Relaxed surfaces of Fe7Co (Im-3m)

Miller indices refer to the conventional cell with roughly a = 5.7 Å. A slab's termination, or an adsorbate's site, needn't be the most stable one. Unless it was free, the lattice is the bulk crystal's, which may come from another functional.

A (110) slab with S added as an adsorbate (Co9Fe63S, net moment 177.3 μB), relaxed in RPBE with the first 36 atoms held:
73
Lattice="-6.6426 4.697 0 -1.6606 -9.394 0 0 0 24.3093" pbc="T T F"
Fe -2.491 -7.046 5.812
Fe -5.812 -4.697 5.812
Fe -0.83 -4.697 5.812
Fe -6.643 -2.349 5.827
Fe -4.152 -2.349 5.812
Fe -1.661 -2.349 5.827
Fe -2.491 0 5.812
Fe -5.812 2.349 5.812
Fe -3.321 2.349 5.827
Co -3.321 -4.697 5.899
Co -4.982 0 5.899
Co 0 0 5.899
Fe -4.152 -5.872 7.846
Fe -1.654 -5.876 7.837
Fe -7.472 -3.522 7.846
Fe -4.989 -3.518 7.837
Fe -2.49 -3.522 7.846
Fe -5.813 -1.175 7.846
Fe -3.314 -1.179 7.837
Fe -0.831 -1.175 7.846
Fe -6.65 1.179 7.837
Fe -4.151 1.175 7.846
Fe -1.668 1.179 7.837
Fe -4.975 3.518 7.837
Fe -2.491 -7.046 9.888
Fe -5.812 -4.697 9.888
Fe -3.321 -4.697 9.888
Fe -0.83 -4.697 9.888
Co -6.643 -2.349 9.888
Fe -4.152 -2.349 9.888
Co -1.661 -2.349 9.888
Fe -4.982 0 9.888
Fe -2.491 0 9.888
Fe 0 0 9.888
Fe -5.812 2.349 9.888
Co -3.321 2.349 9.888
Fe -4.15 -5.87 11.905
Fe -1.659 -5.866 11.919
Fe -7.474 -3.524 11.905
Fe -4.977 -3.519 11.919
Fe -2.488 -3.518 11.916
Fe -5.812 -1.174 11.914
Fe -3.322 -1.174 11.925
Fe -0.833 -1.179 11.916
Fe -6.642 1.174 11.925
Fe -4.152 1.174 11.914
Fe -1.662 1.169 11.919
Fe -4.987 3.519 11.919
Fe -4.979 -7.042 13.936
Fe -2.491 -7.046 13.945
Fe -5.812 -4.697 13.945
Fe -6.645 -2.353 13.936
Co -3.318 -4.693 13.956
Fe -4.147 -2.343 13.974
Fe -1.661 -2.349 13.974
Fe -7.469 0.006 13.974
Co -4.982 0 13.958
Fe -2.495 -0.006 13.974
Co -0.003 -0.004 13.956
Fe -5.816 2.343 13.974
Fe -4.149 -5.868 15.94
Fe -7.475 -3.526 15.94
Fe -5.873 -1.26 15.945
Fe -4.091 1.26 15.945
Fe -3.307 -8.204 15.972
Fe -6.633 -5.853 15.972
Fe -1.675 -5.887 15.972
Fe -4.992 -3.541 15.972
Fe -2.487 -3.517 15.961
Fe -0.834 -1.18 15.961
Fe -3.342 -1.159 16.07
Fe -6.622 1.159 16.07
S -4.982 0 17.53
